Relaxed surfaces of Y23Ir20 (P-1)

Miller indices refer to the conventional cell with roughly a = 10.8 Å, b = 10.8 Å, c = 10.2 Å, alpha = 84.0°, beta = 58.2°, gamma = 107.5°. A slab's termination, or an adsorbate's site, needn't be the most stable one. Unless it was free, the lattice is the bulk crystal's, which may come from another functional.

A (111) slab (40 Ir and 46 Y atoms), relaxed in r2SCAN with the first 31 atoms held:
86
Lattice="10.2049 0 0 0.228 13.9907 0 0 0 27.9191" pbc="T T F"
Y 8.667 9.459 11.673
Ir 9.291 12.356 11.799
Y 9.679 1.24 11.914
Ir 0.079 4.102 12.108
Y 0.684 6.99 12.226
Ir 1.304 9.887 12.338
Y 1.915 12.766 12.513
Ir 2.306 1.651 12.657
Y 2.934 4.528 12.792
Ir 3.518 7.411 12.92
Y 4.149 10.274 13.067
Ir 4.773 13.177 13.225
Y 5.137 2.07 13.335
Y 6.354 7.801 13.642
Ir 6.985 10.684 13.769
Y 7.611 13.581 13.89
Ir 7.979 2.472 14.029
Y 8.59 5.353 14.181
Ir 9.217 8.243 14.31
Y 9.818 11.129 14.442
Y 0.615 2.862 14.736
Ir 1.216 5.747 14.869
Y 1.843 8.638 14.998
Ir 2.454 11.519 15.15
Y 2.822 0.41 15.288
Ir 3.448 3.307 15.41
Y 4.079 6.19 15.537
Y 5.296 11.92 15.844
Ir 5.66 0.814 15.954
Y 6.284 3.716 16.112
Ir 6.915 6.58 16.259
Y 3.079 13.097 7.901
Ir 2.799 10.381 7.981
Ir 3.708 1.949 8.218
Y 4.054 4.676 8.202
Y 5.454 10.64 8.324
Y 6.324 2.174 8.601
Ir 5.894 13.368 8.713
Y 7.529 7.803 8.931
Ir 6.836 4.999 9.017
Y 8.749 13.456 9.138
Ir 8.126 10.669 9.249
Y 9.771 5.402 9.425
Ir 10.228 8.091 9.732
Y 0.755 11.017 9.667
Y 1.741 2.749 9.956
Ir 1.358 13.868 9.983
Y 3.013 8.548 10.105
Ir 2.384 5.637 10.211
Ir 3.636 11.548 10.453
Y 4.024 0.447 10.648
Ir 4.606 3.328 10.72
Ir 5.811 9.035 10.895
Y 5.233 6.167 10.975
Ir 6.906 0.857 11.207
Y 6.448 11.947 11.172
Y 7.467 3.712 11.41
Ir 8.066 6.588 11.55
Y 7.524 9.469 16.347
Ir 8.099 12.347 16.542
Y 8.504 1.238 16.638
Ir 9.094 4.105 16.852
Y 9.754 6.959 16.907
Y 0.738 12.773 17.141
Ir 0.188 9.865 17.201
Ir 1.135 1.612 17.368
Y 1.732 4.466 17.413
Ir 2.415 7.433 17.794
Y 2.944 10.423 17.941
Ir 3.575 13.266 17.868
Ir 4.613 5.128 18.111
Y 4.021 2.204 18.214
Y 5.245 7.923 18.348
Ir 5.856 10.785 18.295
Ir 6.842 2.533 18.513
Y 6.415 13.676 18.656
Ir 8.062 8.26 18.805
Y 7.438 5.401 18.958
Y 8.661 11.099 19.113
Ir 9.342 13.901 19.053
Ir 0.204 5.563 19.397
Y 9.487 2.724 19.511
Y 0.48 8.229 19.737
Y 1.666 0.226 19.88
Ir 1.944 2.973 19.89
Y 2.937 5.559 20.203

A (112) slab (60 Ir and 69 Y atoms), relaxed in r2SCAN:
129
Lattice="11.2201 0 0 4.0954 16.9651 0 0 0 29.4671" pbc="T T F"
Y 13.613 16.707 7.734
Ir 8.853 16.522 7.94
Y 9.419 4.542 7.99
Ir 4.416 4.589 8.239
Y 9.422 9.307 8.217
Y 9.424 13.928 8.319
Y 5.511 2.108 8.477
Ir 4.033 14.546 8.475
Ir 10.887 2.124 8.679
Y 5.409 7.011 8.751
Y 5.346 11.812 8.771
Ir 10.905 6.857 8.878
Y 5.633 16.648 8.949
Y 1.467 4.559 9.136
Ir 10.832 11.551 9.138
Ir 11.216 16.466 9.119
Ir 7.017 4.46 9.419
Y 12.659 9.246 9.411
Y 12.67 13.911 9.523
Ir 6.956 9.313 9.639
Ir 6.952 14.029 9.718
Y 8.486 1.967 10.071
Ir 2.974 6.903 10.224
Y 8.467 6.825 10.259
Ir 2.99 11.601 10.409
Y 8.379 11.615 10.467
Ir 14.15 16.471 10.509
Y 8.585 16.435 10.595
Ir 10.025 4.39 10.78
Y 4.409 4.402 10.873
Ir 10.061 9.197 10.991
Y 4.45 9.281 11.025
Ir 10.054 13.978 11.152
Y 4.449 14.055 11.157
Y 11.569 1.948 11.343
Ir 5.92 1.91 11.423
Y 11.562 6.764 11.587
Ir 5.911 6.782 11.66
Y 11.558 11.557 11.82
Ir 5.943 16.455 11.918
Y 11.592 16.333 11.965
Ir 1.803 4.309 12.176
Y 7.433 4.326 12.289
Ir 13.075 9.154 12.41
Y 7.469 9.107 12.518
Y 7.465 13.993 12.634
Ir 13.087 13.963 12.599
Y 3.371 1.859 12.817
Y 3.354 6.715 13.087
Ir 8.995 6.691 13.145
Ir 8.981 11.522 13.321
Y 3.383 11.553 13.25
Y 14.586 16.423 13.415
Ir 9.022 16.342 13.481
Y 10.489 4.219 13.691
Ir 4.862 4.232 13.783
Ir 4.887 9.094 13.929
Y 10.525 9.062 13.928
Ir 4.884 13.934 14.074
Y 10.525 13.891 14.104
Ir 0.809 1.806 14.286
Y 6.448 1.774 14.326
Ir 11.994 6.624 14.547
Y 6.404 6.618 14.593
Y 6.418 11.468 14.734
Y 6.431 16.319 14.874
Ir 12.062 16.312 14.92
Y 2.292 4.198 15.141
Ir 7.931 4.166 15.181
Y 2.31 9.046 15.363
Ir 7.951 9.002 15.393
Ir 7.948 13.843 15.538
Y 13.53 13.875 15.539
Ir 3.878 1.739 15.684
Y 9.471 1.752 15.776
Ir 3.814 6.595 15.986
Y 9.47 6.513 16.052
Ir 3.854 11.414 16.147
Y 9.452 11.384 16.217
Ir 15.06 16.245 16.322
Y 9.481 16.222 16.38
Y 5.369 4.113 16.65
Y 5.371 8.943 16.833
Ir 10.968 8.974 16.868
Y 5.366 13.829 16.949
Ir 10.981 13.783 17.057
Y 1.307 1.646 17.178
Ir 6.937 1.662 17.291
Ir 6.893 6.481 17.55
Y 12.464 6.603 17.502
Y 12.498 11.38 17.647
Ir 6.925 16.155 17.807
Y 12.493 16.173 17.88
Ir 2.82 4.061 18.044
Y 8.391 4.023 18.124
Y 8.386 8.882 18.31
Ir 2.781 8.958 18.315
Y 8.386 13.655 18.442
Ir 13.995 13.739 18.476
Y 4.331 1.569 18.594
Ir 9.935 1.581 18.687
Y 4.251 6.502 18.872
Ir 9.905 6.465 18.958
Y 4.456 11.321 19
Ir 9.846 11.335 19.058
Ir 9.862 16.033 19.243
Y 4.369 16.112 19.208
Y 11.474 4.004 19.397
Ir 5.883 8.907 19.749
Ir 5.88 13.623 19.828
Y 11.385 9.026 19.944
Ir 1.723 1.512 20.048
Y 11.397 13.691 20.056
Y 7.273 1.412 20.331
Ir 1.62 6.47 20.348
Ir 13.223 11.386 20.329
Y 7.202 6.289 20.519
Ir 13.15 16.08 20.589
Y 7.489 11.125 20.696
Y 7.427 15.926 20.716
Ir 9.073 3.847 20.788
Y 3.229 3.864 20.99
Ir 8.802 8.39 20.992
Y 3.411 9.009 21.148
Ir 4.324 1.383 21.228
Y 3.413 13.63 21.25
Y 10.541 1.429 21.477
Ir 3.983 6.414 21.528
Y 10.443 6.23 21.733

A (011) slab (40 Ir and 46 Y atoms), relaxed in r2SCAN:
86
Lattice="10.8237 0 0 2.1828 11.0058 0 0 0 30.2527" pbc="T T F"
Y 4.789 7.419 7.704
Ir 3.557 1.908 8.035
Y 5.639 0.105 8.075
Ir 6.764 5.584 8.315
Y 8.743 3.714 8.41
Y 11.953 7.208 8.604
Ir 9.901 9.219 8.622
Y 4.469 10.771 8.971
Ir 3.344 5.606 9.136
Y 5.419 3.422 9.258
Ir 6.491 8.908 9.403
Y 8.672 6.965 9.599
Ir 7.566 1.504 9.756
Y 11.889 10.555 9.85
Y 2.112 3.045 10.133
Ir 10.746 4.983 10.062
Ir 3.253 8.466 10.149
Ir 4.399 0.93 10.637
Y 5.471 6.477 10.751
Ir 7.624 4.516 11.024
Y 8.756 9.973 11.056
Y 9.739 2.574 11.396
Ir 1.091 0.593 11.522
Y 2.173 6.097 11.649
Ir 4.301 4.088 11.958
Y 5.422 9.594 11.981
Y 6.474 2.138 12.3
Ir 7.616 7.627 12.367
Ir 8.703 0.157 12.627
Y 9.746 5.681 12.652
Ir 1.108 3.703 12.948
Y 2.177 9.195 12.89
Y 3.222 1.718 13.226
Ir 4.326 7.193 13.346
Y 6.52 5.2 13.665
Ir 7.579 10.711 13.661
Y 9.783 8.758 14.014
Y 10.855 1.28 14.296
Ir 11.934 6.805 14.309
Ir 4.301 10.306 14.632
Y 3.27 4.813 14.651
Ir 5.408 2.828 14.949
Y 6.495 8.312 14.977
Y 7.588 0.893 15.276
Ir 8.675 6.377 15.304
Y 10.812 4.392 15.602
Ir 11.965 9.905 15.62
Ir 2.149 2.401 15.944
Y 3.228 7.926 15.957
Y 4.299 0.448 16.238
Y 7.562 4.006 16.588
Ir 8.686 9.501 16.591
Ir 9.757 2.013 16.907
Y 10.861 7.488 17.027
Ir 2.151 5.502 17.305
Y 1.082 0.01 17.363
Y 4.336 3.524 17.601
Ir 5.38 9.048 17.626
Ir 6.467 1.579 17.886
Y 7.609 7.068 17.953
Ir 9.781 5.117 18.294
Y 10.844 10.617 18.271
Y 1.086 3.109 18.603
Ir 2.168 8.612 18.731
Y 4.344 6.632 18.857
Ir 6.459 4.69 19.228
Y 7.51 10.238 19.197
Y 8.612 2.728 19.502
Ir 9.684 8.276 19.616
Ir 10.83 0.74 20.104
Y 11.971 6.16 20.12
Ir 3.336 4.222 20.191
Y 4.377 9.656 20.403
Ir 6.517 7.701 20.496
Y 5.41 2.241 20.654
Ir 7.592 0.297 20.85
Y 8.664 5.783 20.995
Ir 10.738 3.599 21.117
Y 11.797 9.44 21.282
Y 2.13 1.998 21.649
Ir 6.364 10.992 21.631
Y 5.34 5.492 21.843
Ir 7.319 3.622 21.937
Ir 10.526 7.297 22.218
Y 8.444 9.1 22.178
Y 9.294 1.786 22.548

A (3-14) slab (100 Ir and 115 Y atoms), relaxed in r2SCAN:
215
Lattice="17.81 0 0 -4.7634 21.3104 0 0 0 24.9289" pbc="T T F"
Y 2.311 2.075 7.477
Y 4.946 11.303 7.547
Y 1.62 12.246 7.541
Y -0.381 17.79 7.529
Y 8.944 0.214 7.633
Y 5.654 1.159 7.592
Y 16.943 3.123 7.599
Y 10.086 4.707 7.608
Y 6.918 5.787 7.624
Y 3.621 6.707 7.644
Y 0.314 7.622 7.584
Y 14.927 8.645 7.622
Y 11.487 9.613 7.622
Y 8.233 10.391 7.606
Y -1.659 13.231 7.611
Y 12.857 13.997 7.627
Y 9.425 14.95 7.624
Y 6.245 15.985 7.622
Y 2.939 16.878 7.572
Y -3.588 18.894 7.642
Y 7.362 20.428 7.616
Y 13.517 3.95 7.735
Y 10.807 19.657 7.707
Ir 0.018 0.266 7.833
Ir 11.257 2.08 7.849
Ir 4.633 3.855 7.842
Ir 1.364 4.833 7.846
Ir 9.239 7.64 7.84
Ir 2.644 9.551 7.838
Ir -0.677 10.43 7.832
Ir 3.941 14.038 7.823
Ir 0.667 15.1 7.832
Ir -2.687 16.031 7.82
Ir 1.899 19.602 7.845
Ir -1.339 20.658 7.83
Ir 7.88 2.974 7.867
Ir 15.782 5.814 7.878
Ir 5.901 8.545 7.856
Ir 13.82 11.343 7.877
Ir 10.518 12.278 7.887
Ir 7.247 13.182 7.886
Ir 8.537 17.807 7.881
Ir 5.166 18.706 7.905
Ir 7.288 0.667 10.038
Y 16.193 0.74 10.015
Y 12.883 1.559 10.021
Ir 0.693 2.546 10.013
Ir 15.156 3.478 9.98
Ir 11.878 4.381 9.989
Ir 8.569 5.281 10.023
Ir 5.274 6.267 10.034
Y 10.889 7.136 9.965
Ir 1.996 7.152 9.998
Ir -1.295 8.114 10.016
Ir 13.176 9.047 9.981
Ir 9.895 9.918 10.041
Y 0.99 9.973 10.04
Ir 6.588 10.854 10.028
Ir -0.013 12.748 9.989
Ir 14.482 13.698 10.013
Y 2.28 14.551 10.031
Ir 11.167 14.602 9.979
Y -1.028 15.553 10.035
Ir 4.562 16.407 10.03
Y 13.456 16.475 9.972
Y 10.168 17.337 10.042
Ir -2.051 18.306 9.997
Ir 12.445 19.245 9.97
Y 0.25 20.106 10.05
Ir 9.146 20.141 9.986
Ir 5.822 21.008 10.031
Y -3.027 21.153 10.047
Y 9.584 2.494 10.091
Y 6.276 3.454 10.086
Y 3 4.337 10.051
Y -0.308 5.343 10.061
Y 14.169 6.303 10.057
Y 7.588 8.079 10.07
Y 4.28 9.052 10.065
Y -2.301 10.921 10.075
Y 12.171 11.814 10.128
Y 8.87 12.691 10.131
Y 5.537 13.596 10.07
Ir 7.849 15.46 10.059
Y 6.85 18.239 10.126
Y 3.514 19.17 10.092
Ir 0.015 0.243 12.417
Y 5.647 1.14 12.437
Y 16.845 3.04 12.447
Y 13.548 3.932 12.431
Ir 1.356 4.881 12.446
Ir 15.826 5.824 12.425
Y 3.648 6.705 12.441
Y 14.864 8.612 12.448
Y 11.545 9.427 12.44
Y -1.7 13.231 12.442
Y 12.811 14.193 12.438
Ir 0.604 15.048 12.45
Ir -2.724 15.994 12.419
Y -3.726 18.775 12.427
Ir -1.415 20.636 12.445
Y 8.953 0.203 12.482
Ir 14.524 1.183 12.456
Y 2.34 2.104 12.492
Ir 11.274 2.06 12.473
Ir 7.973 3 12.512
Ir 4.639 3.918 12.484
Y 10.249 4.862 12.473
Y 6.951 5.779 12.502
Ir 9.267 7.611 12.457
Y 0.345 7.662 12.456
Ir 5.949 8.56 12.51
Ir 2.62 9.506 12.479
Ir -0.662 10.441 12.466
Y 8.223 10.361 12.491
Y 4.925 11.322 12.487
Ir 13.822 11.374 12.465
Y 1.612 12.277 12.464
Ir 7.213 13.18 12.464
Ir 3.886 14.112 12.463
Y 9.489 15.127 12.489
Y 6.17 15.942 12.481
Y 2.879 16.892 12.473
Ir 11.768 16.943 12.472
Y -0.423 17.849 12.487
Ir 5.209 18.73 12.503
Ir 1.869 19.673 12.483
Y 10.786 19.691 12.456
Y 7.487 20.621 12.498
Y 16.213 0.749 14.838
Y -0.29 5.384 14.837
Y 14.184 6.315 14.802
Y 12.165 11.863 14.798
Y 8.863 12.74 14.801
Y -3.052 21.1 14.842
Ir 7.295 0.698 14.916
Y 12.915 1.684 14.908
Y 9.605 2.504 14.914
Ir 0.7 2.576 14.891
Y 6.251 3.401 14.882
Ir 15.212 3.546 14.898
Y 2.975 4.448 14.879
Ir 11.888 4.413 14.943
Ir 5.275 6.248 14.931
Y 10.867 7.216 14.887
Ir -1.338 8.147 14.899
Y 4.253 9.001 14.894
Ir 13.185 9.094 14.87
Y 0.944 10.003 14.898
Ir 9.868 9.952 14.95
Ir 6.553 10.856 14.916
Y -2.313 10.958 14.859
Ir 3.238 11.806 14.94
Y 5.525 13.632 14.854
Ir 14.447 13.699 14.901
Y 2.234 14.581 14.888
Ir 11.14 14.636 14.888
Y -1.055 15.502 14.864
Ir 7.859 15.507 14.948
Ir 4.52 16.44 14.913
Y 13.446 16.475 14.859
Ir 1.228 17.402 14.931
Ir -2.049 18.287 14.895
Y 6.866 18.251 14.871
Y 3.533 19.211 14.868
Ir 12.466 19.272 14.906
Y 0.224 20.217 14.878
Ir 9.157 20.173 14.94
Ir 5.879 21.076 14.949
Ir 8.59 5.309 14.959
Y 7.578 8.079 14.957
Y 10.146 17.418 14.964
Ir 15.868 5.848 17.024
Ir 12.497 6.747 17.048
Ir 13.788 11.372 17.043
Ir 10.516 12.276 17.042
Ir 0.108 0.269 17.061
Ir 14.541 1.164 17.08
Ir 7.97 2.977 17.096
Ir 4.564 3.895 17.099
Ir 1.326 4.952 17.084
Ir 5.912 8.522 17.109
Ir 2.557 9.454 17.097
Ir -0.716 10.516 17.106
Ir 7.214 13.211 17.052
Ir 3.902 14.123 17.097
Ir 0.581 15.003 17.091
Ir -2.676 16.009 17.073
Ir 11.795 16.914 17.089
Ir 5.252 18.74 17.051
Ir 1.861 19.721 17.083
Ir -1.409 20.699 17.087
Y 10.228 4.897 17.221
Y 7.517 20.603 17.193
Y 8.855 0.12 17.33
Y 2.334 2.084 17.337
Y 16.854 3.03 17.295
Y 13.672 4.126 17.313
Y 6.813 5.66 17.287
Y 14.789 8.569 17.307
Y 11.609 9.604 17.305
Y 8.178 10.557 17.302
Y 4.883 11.322 17.318
Y 12.801 14.163 17.323
Y 9.548 14.94 17.307
Y 6.107 15.909 17.307
Y 2.91 16.932 17.345
Y -0.397 17.847 17.285
Y -3.693 18.767 17.304
Y 10.948 19.846 17.321
Y 3.605 6.763 17.399
Y 0.285 7.676 17.357
Y 1.605 12.308 17.388
Y -1.722 13.251 17.382
Y 5.677 1.168 17.452

A (-123) slab (100 Ir and 115 Y atoms), relaxed in r2SCAN:
215
Lattice="19.5563 0 0 -8.3964 19.3766 0 0 0 24.9586" pbc="T T F"
Y -4.676 11.372 7.549
Y 12.135 0.517 7.602
Y 16.708 1.244 7.574
Y 6.812 3.003 7.574
Y 11.393 3.783 7.599
Y 16.126 4.582 7.606
Y 1.302 5.446 7.567
Y 6.025 6.332 7.567
Y 15.491 7.953 7.578
Y 0.663 8.823 7.589
Y 5.441 9.673 7.615
Y 10.099 10.485 7.619
Y 0.087 12.174 7.604
Y 4.666 12.902 7.625
Y 9.663 13.8 7.647
Y -5.252 14.7 7.572
Y -0.676 15.422 7.624
Y 9.038 17.32 7.633
Y -5.973 17.974 7.65
Y 1.803 2.107 7.657
Y 10.797 7.151 7.652
Y 4.231 16.394 7.731
Y -1.135 18.913 7.742
Ir 9.361 1.636 7.843
Ir -0.747 3.338 7.847
Ir 4.045 4.189 7.812
Ir 13.469 5.891 7.84
Ir -1.323 6.701 7.836
Ir 3.275 7.575 7.848
Ir 12.879 9.258 7.839
Ir 14.056 2.545 7.889
Ir 8.631 5.079 7.869
Ir 8.098 8.365 7.863
Ir -2.046 10.086 7.859
Ir 2.722 10.867 7.871
Ir 7.473 11.762 7.857
Ir 12.249 12.619 7.859
Ir -2.622 13.388 7.886
Ir 2.099 14.304 7.856
Ir 11.596 15.954 7.892
Ir -3.227 16.813 7.878
Ir 6.265 18.466 7.878
Ir 10.993 19.336 7.897
Ir 2.237 0.403 9.98
Ir 6.954 1.221 9.972
Ir 11.678 2.104 10.035
Y 4.321 2.494 9.974
Ir 16.443 2.933 10.02
Ir 1.63 3.763 9.996
Ir 11.08 5.485 10.017
Y 3.692 5.848 10.033
Ir 15.832 6.295 10.017
Ir 5.705 7.975 10.02
Ir 10.454 8.806 10.043
Ir 0.352 10.501 10.032
Ir 5.073 11.334 10.046
Ir 9.865 12.162 10.031
Ir -4.986 13.033 10.044
Y 7.145 13.44 10.009
Ir -0.262 13.855 10.045
Ir 4.508 14.726 9.984
Ir 9.235 15.541 9.997
Y 1.782 15.976 10.034
Ir -0.836 17.238 9.986
Ir 3.89 18.083 9.993
Y -3.538 18.515 10.048
Y 1.26 19.342 10.035
Y 14.393 0.83 10.09
Y -0.479 1.67 10.097
Y 9.029 3.348 10.066
Y 13.751 4.217 10.075
Y -1.039 5.044 10.066
Y 8.36 6.717 10.085
Y 13.169 7.579 10.073
Y -1.702 8.389 10.065
Y 3.021 9.222 10.081
Y 7.766 10.08 10.085
Y 12.528 10.91 10.075
Y -2.328 11.74 10.088
Y 2.405 12.607 10.093
Y 11.937 14.286 10.111
Y -2.925 15.117 10.114
Ir -5.564 16.401 10.054
Y 6.6 16.813 10.058
Y 11.321 17.655 10.146
Ir 8.653 18.934 10.064
Ir 9.327 1.635 12.446
Y 1.912 2.089 12.448
Ir 3.984 4.162 12.425
Y 11.989 0.399 12.475
Ir 4.569 0.811 12.466
Y 16.71 1.249 12.491
Ir 14.044 2.511 12.471
Y 6.632 2.906 12.468
Ir -0.806 3.346 12.474
Y 11.377 3.768 12.476
Y 16.099 4.61 12.473
Ir 8.682 5.034 12.486
Y 1.291 5.438 12.484
Ir 13.406 5.886 12.481
Y 6.014 6.292 12.479
Ir -1.379 6.698 12.477
Y 10.737 7.145 12.474
Ir 3.346 7.55 12.473
Y 15.485 7.974 12.486
Ir 8.044 8.421 12.533
Y 0.651 8.816 12.482
Ir 12.834 9.238 12.485
Y 5.396 9.677 12.491
Ir -2.016 10.072 12.488
Y 10.116 10.495 12.51
Ir 2.701 10.949 12.513
Y -4.682 11.335 12.468
Ir 7.459 11.773 12.493
Y 0.039 12.185 12.483
Ir 12.209 12.605 12.47
Y 4.789 13.041 12.491
Y 9.501 13.843 12.456
Ir 2.117 14.329 12.487
Y -5.264 14.722 12.488
Ir 6.858 15.126 12.467
Y -0.556 15.565 12.503
Y 4.188 16.396 12.456
Ir -3.227 16.834 12.491
Y 8.896 17.238 12.471
Ir 1.514 17.631 12.472
Y -5.87 18.117 12.503
Y -1.158 18.92 12.467
Ir 10.978 19.355 12.489
Y 11.867 14.305 14.813
Y 6.557 16.843 14.844
Y 11.25 17.675 14.848
Ir 2.163 0.421 14.927
Y 14.356 0.844 14.87
Ir 6.955 1.25 14.912
Y -0.5 1.674 14.884
Ir 11.676 2.083 14.927
Y 4.262 2.503 14.873
Y 9.006 3.362 14.877
Ir 1.574 3.778 14.916
Y 13.73 4.195 14.893
Ir 6.323 4.609 14.938
Y -1.141 5.005 14.885
Y 3.668 5.866 14.874
Ir 15.752 6.288 14.942
Y 8.336 6.736 14.926
Ir 0.948 7.099 14.941
Y 13.067 7.54 14.893
Y -1.723 8.367 14.884
Y 2.999 9.236 14.892
Ir 15.141 9.651 14.938
Ir 0.35 10.48 14.924
Y 12.507 10.914 14.862
Y -2.365 11.754 14.869
Y 2.371 12.618 14.924
Ir -5.022 13.027 14.894
Y 7.17 13.445 14.911
Y -2.969 15.147 14.901
Ir 9.196 15.559 14.904
Y 1.849 15.984 14.925
Ir 3.894 18.105 14.914
Y -3.514 18.52 14.95
Ir 8.618 18.927 14.915
Y 1.226 19.353 14.865
Ir 10.398 8.82 14.963
Y 7.707 10.089 14.985
Ir 5.074 11.363 14.986
Ir 9.791 12.18 14.978
Ir -0.259 13.877 14.965
Ir 4.468 14.722 14.973
Ir -5.603 16.419 14.961
Ir -0.877 17.235 14.975
Ir 4.555 0.822 17.102
Ir 9.305 1.717 17.088
Ir 14.074 2.497 17.1
Ir -0.851 3.326 17.12
Ir 3.93 4.219 17.095
Ir 8.753 5.009 17.111
Ir 13.351 5.883 17.122
Ir -1.441 6.693 17.118
Ir 3.397 7.504 17.089
Ir 7.983 8.395 17.146
Ir 12.775 9.246 17.112
Ir -2.028 10.039 17.07
Ir 2.667 10.948 17.115
Ir 12.195 12.625 17.062
Ir -2.634 13.494 17.08
Ir 6.859 15.147 17.08
Ir 11.592 16.006 17.066
Ir 1.533 17.656 17.102
Ir 6.254 18.573 17.073
Ir 10.938 19.341 17.1
Y 4.766 13.047 17.217
Y -0.6 15.566 17.228
Y 1.929 2.099 17.34
Y 6.587 2.911 17.343
Y 1.231 5.433 17.307
Y 10.224 10.476 17.302
Y 9.604 13.986 17.309
Y -5.407 14.641 17.326
Y 4.307 16.538 17.335
Y -6.031 18.16 17.311
Y -1.035 19.058 17.334
Y 11.941 0.41 17.354
Y 16.704 1.212 17.41
Y 11.365 3.76 17.37
Y 16.093 4.631 17.381
Y 6.003 6.252 17.391
Y 10.726 7.138 17.392
Y 15.458 8.002 17.353
Y 0.635 8.8 17.36
Y 5.216 9.58 17.385
Y -4.68 11.34 17.384
Y -0.107 12.067 17.356
Y 8.883 17.26 17.386

A (-112) slab (80 Ir and 92 Y atoms), relaxed in r2SCAN:
172
Lattice="12.8268 0 0 -5.5408 21.6632 0 0 0 29.9653" pbc="T T F"
Y 0.142 4.727 7.884
Ir 0.346 2.072 7.963
Y 2.969 2.656 8.306
Ir 2.728 5.631 8.629
Y 2.545 8.574 8.629
Y 5.416 6.733 8.85
Y 2.602 14.327 8.922
Ir 5.556 4.034 9.027
Ir 2.936 11.596 9.04
Y 5.503 12.449 9.139
Y 8.267 4.633 9.256
Ir 5.215 9.546 9.3
Y 8.086 10.279 9.519
Ir 5.221 15.269 9.649
Y 4.967 18.105 9.594
Y 10.985 2.318 9.669
Ir 8.187 7.403 9.71
Ir 5.525 21.096 9.84
Ir 11.044 5.252 9.933
Y -1.862 8.205 9.913
Y 8.041 15.985 9.878
Ir 8.137 13.144 10.046
Y 0.836 0.373 10.103
Y -1.977 14.088 10.261
Ir 0.918 3.38 10.372
Ir -2.092 11.091 10.399
Y 0.872 6.294 10.638
Y 0.695 11.987 10.595
Y -1.968 19.917 10.61
Ir -2.044 16.975 10.66
Ir 3.473 1.294 10.775
Ir 0.811 9.134 10.77
Y 6.228 2.271 11.036
Y 3.599 4.377 10.993
Ir 0.808 14.88 11.023
Y 0.795 17.733 10.976
Ir 3.598 7.351 11.087
Y 3.539 10.233 11.391
Ir 6.378 5.293 11.465
Ir 3.533 13.094 11.457
Y 9.083 0.074 11.589
Ir 9.02 3.154 11.68
Y 6.333 8.241 11.675
Y 3.493 15.93 11.685
Ir 3.498 18.803 11.744
Ir 6.294 11.124 11.795
Y 9.11 6.197 12.05
Y 6.287 14.003 12.034
Ir 6.276 16.966 11.999
Y 6.312 19.861 12.157
Ir 11.777 1.168 12.267
Y -1.042 4.114 12.44
Y 9.021 11.985 12.411
Ir -3.809 14.938 12.482
Ir -1.029 7.128 12.639
Y -3.829 17.852 12.594
Ir -3.764 20.816 12.651
Y -1.058 10.043 12.811
Y 1.726 2.124 12.876
Ir -1.079 12.957 12.931
Ir 1.719 5.094 13.114
Y -1.092 15.858 13.062
Ir -1.032 18.872 13.051
Y 4.51 0.14 13.194
Y 1.725 8.086 13.311
Ir 4.494 3.082 13.427
Y 4.488 6.074 13.624
Y 1.634 13.805 13.552
Ir 7.231 1.094 13.71
Ir 1.627 16.823 13.671
Y 1.677 19.778 13.69
Y 7.223 4.008 13.904
Ir 4.454 9.021 13.875
Y 4.482 11.962 14.053
Ir 7.23 7.023 14.189
Ir 4.419 14.83 14.199
Ir 4.445 20.776 14.239
Y 4.463 17.801 14.257
Y 9.954 2.032 14.355
Y 7.202 9.96 14.377
Ir 9.951 4.984 14.579
Y 7.167 15.804 14.7
Y 9.961 7.957 14.76
Ir 7.201 18.742 14.772
Y 12.708 0.047 14.866
Ir -0.139 2.982 14.991
Ir 9.955 10.885 14.975
Y -2.893 13.82 15.099
Y -0.146 5.91 15.206
Ir -2.926 16.788 15.194
Y -2.893 19.727 15.265
Ir -0.135 8.883 15.387
Y 2.613 3.907 15.588
Y -0.139 11.835 15.61
Ir -0.17 14.754 15.727
Y -0.188 17.729 15.709
Ir 2.586 6.844 15.776
Ir -0.145 20.7 15.766
Y 5.334 1.906 15.912
Ir 5.361 4.846 16.09
Y 2.593 9.859 16.061
Y 5.328 7.793 16.341
Ir 2.584 12.773 16.255
Y 2.597 15.752 16.276
Ir 2.648 18.708 16.294
Y 8.181 0.063 16.413
Ir 5.321 10.785 16.538
Y 8.09 5.781 16.654
Y 5.306 13.727 16.772
Ir 8.097 8.773 16.851
Ir 5.307 16.658 16.915
Y 5.366 19.672 16.903
Ir 10.894 0.91 17.034
Y 8.09 11.743 17.089
Y 10.874 3.824 17.155
Ir 10.844 6.739 17.326
Ir 8.038 14.714 17.315
Y 8.104 17.678 17.371
Y -1.97 9.753 17.525
Ir -4.743 20.592 17.484
Y 0.794 1.882 17.555
Ir -1.962 12.699 17.699
Y -2.037 15.669 17.809
Y 0.706 7.67 17.916
Y -2.012 21.528 17.932
Ir -2.001 18.564 17.966
Ir 3.521 2.743 18.17
Ir 0.776 16.727 18.221
Y 3.482 5.626 18.291
Ir 0.796 10.713 18.285
Y 0.781 19.601 18.281
Y 0.733 13.793 18.376
Ir 6.282 0.773 18.508
Ir 3.437 8.574 18.5
Y 6.276 3.634 18.574
Ir 6.218 6.516 18.879
Y 3.588 11.596 18.929
Ir 3.466 20.65 18.942
Y 6.217 9.491 18.972
Y 3.48 17.798 18.99
Ir 9.005 4.733 19.195
Ir 6.342 12.573 19.19
Y 8.943 7.573 19.328
Ir 6.319 18.555 19.305
Y 9.12 1.88 19.37
Y 6.243 15.613 19.355
Ir 11.907 2.776 19.566
Ir 8.897 10.487 19.593
Y 6.252 21.442 19.704
Ir 1.678 0.723 19.92
Y 8.98 13.494 19.863
Ir -1.229 8.615 20.033
Y -1.149 5.662 20.052
Ir -1.25 14.435 20.125
Y -3.766 19.545 20.087
Ir 1.628 6.464 20.255
Y -1.169 11.549 20.296
Ir -0.946 20.261 20.317
Y 1.729 3.588 20.446
Y -0.693 17.425 20.372
Ir 4.601 4.321 20.665
Y 1.548 9.234 20.709
Y 4.312 1.418 20.826
Ir 6.879 2.271 20.925
Ir 4.259 9.833 20.938
Y 1.673 21.203 21.043
Y 4.399 7.134 21.116
Y 7.271 5.294 21.336
Ir 7.087 8.236 21.337
Y 6.846 11.211 21.66
Ir 9.469 11.796 22.003
Y 9.674 9.14 22.082
